Relaxed structures from a DFT study of interstitial C at the 30° Shockley partial in Si (Fd-3m)

They can include metastable forms and reference structures, such as a clean host or a free molecule. Learned potentials proposed many of the starting structures, and made any amorphous part.

The defect in the dipole's cell (CSi576), relaxed in r2SCAN:
577
Lattice="20.5541 -18.8822 0.9265 19.5229 18.8822 -0.7957 0 0 15.3992" pbc="T T T"
Si 11.986 6.639 -0.259
Si 11.996 9.016 -0.299
Si 27.568 9.826 -0.284
Si 25.381 6.677 -0.193
Si 25.362 9.025 -0.197
Si 14.234 9.802 -0.193
Si 14.262 12.169 -0.172
Si 16.551 3.53 -0.08
Si 23.222 3.534 -0.074
Si 16.5 5.886 -0.146
Si 23.172 5.887 -0.131
Si 18.724 6.668 -0.122
Si 18.706 9.024 -0.138
Si 20.929 9.809 -0.139
Si 20.939 12.165 -0.11
Si 16.501 12.951 -0.115
Si 23.157 12.953 -0.141
Si 23.192 15.309 -0.073
Si 21.016 2.742 -0.043
Si 16.558 15.311 -0.046
Si 18.798 16.107 -0.023
Si 12.38 -0.412 0.142
Si 18.917 -0.398 0.088
Si 25.446 -0.444 0.14
Si 14.552 0.387 0.073
Si 21.122 0.388 0.07
Si 27.593 0.379 0.144
Si 23.517 -3.558 0.241
Si 19.053 -2.751 0.189
Si 12.424 -2.779 0.265
Si 25.739 -2.78 0.306
Si 28.091 -6.695 0.446
Si 10.289 -6.033 0.426
Si 10.285 -3.726 0.431
Si 8.049 -6.725 0.543
Si 30.352 -5.958 0.594
Si 30.395 -3.61 0.624
Si 5.877 -2.771 0.663
Si 5.951 -0.391 0.842
Si 32.624 -2.748 0.856
Si 3.787 0.41 0.93
Si 39.533 -0.406 1.049
Si 37.335 0.396 1.09
Si 32.795 -0.388 1.249
Si 4.061 2.763 1.157
Si 6.33 3.525 1.244
Si 6.374 5.888 1.325
Si 33.103 3.6 1.398
Si 33.126 5.94 1.453
Si 8.625 6.633 1.532
Si 30.893 2.855 1.598
Si 28.701 6.699 1.565
Si 28.689 9.043 1.604
Si 10.889 9.789 1.621
Si 9.186 -0.623 1.715
Si 10.95 2.691 1.685
Si 26.545 3.529 1.747
Si 13.138 5.873 1.693
Si 26.502 5.887 1.713
Si 15.359 9.024 1.744
Si 24.251 9.806 1.736
Si 13.175 3.511 1.77
Si 19.841 5.882 1.811
Si 15.368 6.663 1.765
Si 22.057 6.668 1.795
Si 22.036 9.021 1.781
Si 17.59 9.808 1.785
Si 17.608 12.167 1.812
Si 24.252 12.154 1.765
Si 19.836 12.954 1.824
Si 17.678 2.742 1.868
Si 24.338 2.745 1.853
Si 19.893 3.527 1.871
Si 19.886 15.312 1.894
Si 22.111 16.111 1.874
Si 15.598 -0.402 2.047
Si 22.202 -0.408 2.026
Si 28.801 -0.417 2.012
Si 11.247 0.365 2.04
Si 17.802 0.39 2.012
Si 24.377 0.392 2.028
Si 17.954 -16.118 2.073
Si 20.182 -15.322 2.065
Si 20.234 -12.965 2.142
Si 20.172 -3.542 2.128
Si 15.728 -2.756 2.133
Si 22.386 -2.76 2.145
Si 15.815 -12.162 2.187
Si 22.465 -12.183 2.166
Si 15.817 -9.813 2.219
Si 22.482 -9.824 2.202
Si 18.034 -9.03 2.189
Si 18.011 -6.678 2.182
Si 24.703 -6.69 2.244
Si 13.571 -5.907 2.237
Si 20.228 -5.896 2.18
Si 13.529 -3.554 2.191
Si 30.866 0.601 2.236
Si 11.386 -9.068 2.33
Si 24.715 -9.05 2.257
Si 26.937 -5.912 2.335
Si 26.891 -3.551 2.269
Si 9.17 -2.883 2.323
Si 29.203 -9.871 2.427
Si 11.375 -6.729 2.36
Si 29.118 -2.744 2.369
Si 31.477 -6.73 2.535
Si 6.941 -5.951 2.486
Si 6.96 -3.614 2.538
Si 33.711 -5.925 2.68
Si 7.253 0.365 2.693
Si 33.766 -3.559 2.757
Si 36.024 -2.78 2.821
Si 2.713 -0.403 2.845
Si 0.523 0.4 2.89
Si 36.281 -0.42 3.017
Si 34.113 0.38 3.089
Si 7.476 2.703 3.152
Si 34.193 2.761 3.273
Si 32.024 6.716 3.397
Si 9.747 3.426 3.543
Si 29.785 3.714 3.489
Si 9.754 5.815 3.491
Si 29.783 6.024 3.508
Si 11.993 6.627 3.6
Si 25.388 6.678 3.644
Si 12.003 9 3.568
Si 25.366 9.029 3.645
Si 27.58 9.814 3.555
Si 14.319 2.732 3.737
Si 27.647 2.767 3.683
Si 16.495 5.88 3.707
Si 23.177 5.889 3.717
Si 18.72 6.666 3.729
Si 18.706 9.023 3.712
Si 14.237 9.801 3.662
Si 20.928 9.811 3.71
Si 14.263 12.17 3.689
Si 20.944 12.168 3.738
Si 16.502 12.949 3.744
Si 23.164 12.96 3.704
Si 21.019 2.744 3.806
Si 16.544 3.523 3.774
Si 23.226 3.535 3.774
Si 16.558 15.308 3.819
Si 23.212 15.315 3.77
Si 18.794 16.106 3.835
Si 18.928 -0.398 3.944
Si 21.118 0.391 3.94
Si 27.678 0.398 3.877
Si 21.272 -16.115 3.983
Si 16.878 -15.316 4.022
Si 23.515 -15.322 4.015
Si 19.054 -2.751 4.043
Si 12.23 -0.43 4.05
Si 25.506 -0.404 3.954
Si 14.444 0.384 3.958
Si 16.913 -12.959 4.094
Si 23.573 -12.964 4.094
Si 19.133 -12.174 4.076
Si 19.143 -9.817 4.111
Si 21.367 -9.036 4.123
Si 21.348 -6.679 4.114
Si 16.902 -5.894 4.108
Si 16.848 -3.542 4.06
Si 23.519 -3.546 4.093
Si 12.419 -2.775 4.123
Si 25.737 -2.752 4.148
Si 25.816 -12.192 4.167
Si 12.507 -9.834 4.226
Si 25.843 -9.825 4.196
Si 14.712 -9.029 4.153
Si 14.692 -6.681 4.151
Si 23.574 -5.902 4.151
Si 28.084 -9.051 4.32
Si 28.094 -6.672 4.284
Si 10.245 -5.913 4.281
Si 10.227 -3.552 4.294
Si 30.349 -3.469 4.343
Si 8.045 -6.722 4.389
Si 30.335 -5.86 4.387
Si 5.916 -2.789 4.505
Si 6.127 -0.428 4.63
Si 32.636 -2.74 4.665
Si 3.918 0.393 4.736
Si 30.932 0.612 4.698
Si 39.501 -0.407 4.937
Si 32.988 -0.403 4.991
Si 37.314 0.398 4.989
Si 4.081 2.756 4.997
Si 6.344 3.518 5.077
Si 33.134 3.617 5.218
Si 6.384 5.886 5.166
Si 30.931 2.876 5.319
Si 33.139 5.955 5.298
Si 8.631 6.641 5.375
Si 28.687 6.746 5.461
Si 28.684 9.077 5.476
Si 10.877 9.835 5.453
Si 10.923 2.676 5.552
Si 13.161 3.492 5.628
Si 26.531 3.564 5.6
Si 13.131 5.856 5.552
Si 26.493 5.916 5.566
Si 15.363 6.655 5.618
Si 22.058 6.67 5.642
Si 15.36 9.017 5.596
Si 22.035 9.022 5.629
Si 17.592 9.803 5.636
Si 24.247 9.813 5.576
Si 24.247 12.158 5.614
Si 28.995 -0.357 5.692
Si 17.684 2.745 5.718
Si 24.339 2.752 5.706
Si 19.898 3.53 5.721
Si 19.843 5.885 5.66
Si 17.614 12.162 5.663
Si 19.842 12.953 5.673
Si 19.897 15.311 5.741
Si 22.123 16.11 5.718
Si 17.956 -16.114 5.931
Si 20.183 -15.316 5.922
Si 15.631 -0.401 5.863
Si 22.239 -0.399 5.878
Si 17.824 0.393 5.853
Si 24.43 0.398 5.867
Si 20.236 -12.958 5.994
Si 15.826 -12.151 6.032
Si 22.465 -12.172 6.019
Si 18.04 -9.023 6.041
Si 18.016 -6.671 6.036
Si 20.233 -5.889 6.033
Si 13.538 -3.554 6.042
Si 20.177 -3.535 5.982
Si 15.736 -2.754 5.979
Si 22.392 -2.752 5.998
Si 11.091 0.346 5.99
Si 15.824 -9.803 6.069
Si 22.488 -9.813 6.052
Si 24.722 -9.033 6.107
Si 24.718 -6.669 6.091
Si 13.578 -5.905 6.081
Si 26.923 -3.509 6.102
Si 11.389 -9.061 6.155
Si 11.381 -6.726 6.161
Si 26.953 -5.879 6.176
Si 29.159 -2.686 6.181
Si 29.204 -9.859 6.271
Si 6.936 -5.955 6.339
Si 9.144 -2.871 6.3
Si 31.449 -6.662 6.353
Si 6.943 -3.619 6.415
Si 33.697 -5.905 6.528
Si 33.739 -3.537 6.605
Si 2.774 -0.403 6.649
Si 7.088 0.394 6.646
Si 36.001 -2.768 6.672
Si 0.581 0.401 6.71
Si 36.187 -0.403 6.898
Si 9.139 -0.62 6.958
Si 33.996 0.425 6.973
Si 7.446 2.723 7.022
Si 34.169 2.789 7.126
Si 32.033 6.731 7.243
Si 29.837 3.604 7.296
Si 9.746 5.826 7.342
Si 29.823 5.951 7.337
Si 9.731 3.438 7.398
Si 11.985 6.644 7.442
Si 11.994 9.025 7.402
Si 27.565 9.839 7.411
Si 27.658 2.801 7.509
Si 25.369 6.71 7.485
Si 25.355 9.049 7.489
Si 14.234 9.806 7.506
Si 14.26 12.173 7.528
Si 27.84 0.453 7.584
Si 14.333 2.731 7.585
Si 16.552 3.531 7.623
Si 23.224 3.537 7.625
Si 16.502 5.886 7.557
Si 23.171 5.892 7.567
Si 18.726 6.669 7.58
Si 18.709 9.025 7.565
Si 20.931 9.81 7.562
Si 20.94 12.166 7.592
Si 16.501 12.952 7.587
Si 23.159 12.953 7.56
Si 23.193 15.308 7.628
Si 21.021 2.744 7.657
Si 16.56 15.312 7.657
Si 18.801 16.108 7.679
Si 21.288 -16.113 7.827
Si 12.377 -0.411 7.846
Si 18.935 -0.393 7.805
Si 25.641 -0.377 7.755
Si 14.549 0.386 7.78
Si 21.147 0.392 7.798
Si 16.868 -15.311 7.874
Si 23.528 -15.322 7.856
Si 16.913 -12.953 7.945
Si 23.581 -12.962 7.938
Si 19.135 -12.168 7.927
Si 16.851 -3.532 7.914
Si 23.546 -3.526 7.939
Si 19.062 -2.746 7.899
Si 25.823 -12.192 8.011
Si 19.15 -9.811 7.961
Si 25.847 -9.822 8.042
Si 14.712 -9.024 8.004
Si 21.374 -9.026 7.973
Si 14.688 -6.675 8.004
Si 21.363 -6.668 7.963
Si 16.9 -5.885 7.96
Si 23.59 -5.885 8
Si 12.424 -2.777 7.965
Si 25.771 -2.729 7.988
Si 12.498 -9.807 8.076
Si 28.094 -6.657 8.13
Si 10.29 -6.029 8.124
Si 10.285 -3.723 8.13
Si 28.086 -9.04 8.167
Si 8.048 -6.715 8.24
Si 30.327 -5.828 8.238
Si 30.331 -3.431 8.197
Si 5.878 -2.772 8.364
Si 32.61 -2.716 8.523
Si 5.948 -0.392 8.543
Si 3.784 0.411 8.634
Si 39.548 -0.406 8.758
Si 37.357 0.399 8.805
Si 32.882 -0.368 8.886
Si 4.061 2.765 8.858
Si 6.33 3.529 8.944
Si 6.376 5.894 9.024
Si 33.128 3.63 9.086
Si 33.145 5.966 9.148
Si 30.906 2.948 9.241
Si 8.625 6.645 9.228
Si 28.701 6.747 9.27
Si 28.69 9.078 9.307
Si 10.876 9.839 9.299
Si 9.182 -0.624 9.414
Si 10.949 2.692 9.385
Si 26.521 3.631 9.405
Si 13.137 5.875 9.391
Si 26.492 5.962 9.39
Si 15.358 9.028 9.444
Si 24.253 9.806 9.438
Si 28.861 -0.329 9.544
Si 24.357 2.763 9.546
Si 13.174 3.512 9.469
Si 19.844 5.883 9.512
Si 15.367 6.666 9.465
Si 22.06 6.669 9.496
Si 22.038 9.021 9.483
Si 17.59 9.81 9.486
Si 17.606 12.169 9.514
Si 24.254 12.154 9.467
Si 19.836 12.955 9.526
Si 17.682 2.744 9.57
Si 19.899 3.529 9.572
Si 19.885 15.312 9.597
Si 22.111 16.109 9.577
Si 15.601 -0.4 9.75
Si 22.333 -0.383 9.716
Si 11.242 0.366 9.741
Si 17.806 0.393 9.716
Si 24.558 0.413 9.707
Si 30.946 0.676 9.691
Si 17.966 -16.113 9.773
Si 20.191 -15.316 9.765
Si 20.241 -12.958 9.842
Si 20.204 -3.523 9.832
Si 15.73 -2.752 9.834
Si 22.471 -12.173 9.866
Si 15.831 -12.143 9.884
Si 15.831 -9.795 9.918
Si 22.492 -9.812 9.901
Si 18.047 -9.015 9.888
Si 18.028 -6.662 9.882
Si 24.722 -6.666 9.941
Si 13.575 -5.899 9.937
Si 20.247 -5.878 9.881
Si 13.531 -3.548 9.892
Si 22.429 -2.737 9.851
Si 11.392 -9.052 10.03
Si 24.725 -9.032 9.956
Si 26.954 -5.876 10.028
Si 26.929 -3.506 9.954
Si 9.17 -2.883 10.023
Si 29.202 -9.854 10.119
Si 11.379 -6.717 10.06
Si 29.137 -2.648 10.051
Si 31.45 -6.659 10.194
Si 6.943 -5.954 10.19
Si 6.961 -3.616 10.24
Si 33.7 -5.907 10.368
Si 33.745 -3.542 10.436
Si 7.252 0.365 10.393
Si 36.011 -2.771 10.514
Si 2.712 -0.405 10.553
Si 0.521 0.4 10.603
Si 36.274 -0.414 10.721
Si 34.102 0.38 10.794
Si 7.476 2.705 10.851
Si 34.195 2.766 10.966
Si 32.042 6.74 11.093
Si 9.746 3.43 11.241
Si 29.81 3.765 11.167
Si 9.752 5.82 11.186
Si 29.803 6.063 11.199
Si 11.994 9.022 11.247
Si 27.634 2.922 11.31
Si 11.988 6.642 11.288
Si 27.583 9.814 11.268
Si 27.851 0.613 11.431
Si 14.319 2.734 11.435
Si 16.495 5.882 11.405
Si 23.183 5.889 11.417
Si 18.721 6.666 11.429
Si 25.392 6.684 11.353
Si 18.706 9.024 11.412
Si 25.368 9.032 11.352
Si 14.231 9.811 11.357
Si 20.93 9.81 11.411
Si 14.252 12.18 11.381
Si 20.944 12.167 11.438
Si 16.493 12.955 11.442
Si 23.166 12.955 11.408
Si 21.03 2.746 11.504
Si 16.544 3.525 11.473
Si 23.237 3.535 11.471
Si 16.543 15.315 11.515
Si 23.214 15.312 11.473
Si 18.783 16.107 11.535
Si 18.964 -0.393 11.629
Si 21.169 0.393 11.612
Si 21.271 -16.114 11.685
Si 16.88 -15.313 11.716
Si 23.514 -15.321 11.716
Si 19.065 -2.746 11.739
Si 12.227 -0.429 11.749
Si 25.702 -0.343 11.683
Si 14.44 0.385 11.655
Si 16.918 -12.954 11.793
Si 23.574 -12.962 11.794
Si 19.138 -12.166 11.775
Si 19.152 -9.807 11.81
Si 21.378 -9.022 11.822
Si 21.369 -6.661 11.814
Si 16.91 -5.886 11.806
Si 16.857 -3.535 11.758
Si 23.58 -3.51 11.802
Si 12.417 -2.774 11.823
Si 25.817 -12.189 11.866
Si 12.518 -9.816 11.925
Si 25.845 -9.821 11.894
Si 14.722 -9.016 11.853
Si 14.7 -6.67 11.85
Si 23.6 -5.876 11.852
Si 25.822 -2.711 11.862
Si 28.085 -9.043 12.017
Si 28.098 -6.661 11.979
Si 10.246 -5.912 11.984
Si 10.226 -3.552 11.995
Si 30.348 -3.44 12.038
Si 8.047 -6.722 12.097
Si 30.333 -5.836 12.085
Si 30.916 0.653 12.079
Si 5.917 -2.791 12.207
Si 6.129 -0.429 12.332
Si 32.632 -2.746 12.361
Si 3.92 0.392 12.438
C 29.236 0.118 12.523
Si 39.481 -0.406 12.646
Si 32.9 -0.409 12.666
Si 37.285 0.396 12.704
Si 4.08 2.755 12.697
Si 6.344 3.517 12.777
Si 33.138 3.628 12.905
Si 6.383 5.885 12.865
Si 30.954 2.842 12.963
Si 33.144 5.961 12.995
Si 8.63 6.639 13.073
Si 10.878 9.827 13.147
Si 10.922 2.678 13.249
Si 13.128 5.863 13.243
Si 28.702 6.718 13.174
Si 28.69 9.056 13.187
Si 13.159 3.497 13.322
Si 26.537 3.554 13.298
Si 26.501 5.906 13.278
Si 15.361 6.658 13.314
Si 22.061 6.667 13.341
Si 15.356 9.021 13.29
Si 22.037 9.019 13.33
Si 17.589 9.804 13.333
Si 24.252 9.803 13.288
Si 24.249 12.15 13.321
Si 17.686 2.745 13.414
Si 24.343 2.751 13.407
Si 19.901 3.529 13.417
Si 19.845 5.883 13.358
Si 17.61 12.164 13.359
Si 19.839 12.953 13.371
Si 19.892 15.311 13.437
Si 22.12 16.109 13.416
Si 17.83 0.393 13.532
Si 24.463 0.397 13.546
Si 17.944 -16.116 13.633
Si 20.174 -15.319 13.623
Si 15.634 -0.401 13.552
Si 22.263 -0.398 13.562
Si 20.231 -12.961 13.695
Si 22.462 -12.176 13.718
Si 15.829 -12.147 13.732
Si 18.042 -9.021 13.74
Si 18.019 -6.669 13.734
Si 20.237 -5.887 13.73
Si 13.537 -3.555 13.74
Si 20.185 -3.533 13.676
Si 15.735 -2.754 13.674
Si 22.403 -2.75 13.691
Si 11.091 0.347 13.689
Si 15.827 -9.8 13.768
Si 22.486 -9.816 13.751
Si 24.721 -9.041 13.808
Si 24.716 -6.678 13.794
Si 13.578 -5.907 13.78
Si 26.944 -3.538 13.837
Si 11.39 -9.066 13.857
Si 11.38 -6.729 13.863
Si 26.957 -5.908 13.888
Si 29.202 -9.861 13.967
Si 31.449 -6.676 14.049
Si 6.936 -5.956 14.044
Si 9.144 -2.872 14.001
Si 28.817 -0.722 13.974
Si 6.943 -3.62 14.117
Si 29.272 -2.951 14.056
Si 33.692 -5.909 14.231
Si 33.73 -3.542 14.307
Si 2.771 -0.404 14.348
Si 7.091 0.394 14.345
Si 35.987 -2.765 14.374
Si 0.577 0.398 14.409
Si 36.11 -0.396 14.603
Si 9.142 -0.62 14.659
Si 33.884 0.418 14.685
Si 7.447 2.723 14.721
Si 34.138 2.779 14.825
Si 32.019 6.7 14.943
Si 29.855 3.472 14.995
Si 9.746 5.824 15.041
Si 29.825 5.855 15.041
Si 9.732 3.437 15.097
Si 27.648 2.723 15.206
Si 14.332 2.733 15.28
Si 21.282 -16.116 15.526
Si 16.846 -15.324 15.576
Si 23.524 -15.326 15.556
Si 16.901 -12.964 15.645
Si 23.576 -12.968 15.637
Si 19.124 -12.179 15.628
Si 16.843 -3.539 15.609
Si 25.819 -12.203 15.711
Si 19.141 -9.822 15.661
Si 25.841 -9.837 15.744
Si 14.703 -9.039 15.703
Si 21.365 -9.041 15.673
Si 14.682 -6.687 15.703
Si 21.347 -6.685 15.663
Si 16.894 -5.894 15.657
Si 23.572 -5.912 15.701
Si 12.488 -9.831 15.776
Si 28.081 -9.068 15.872
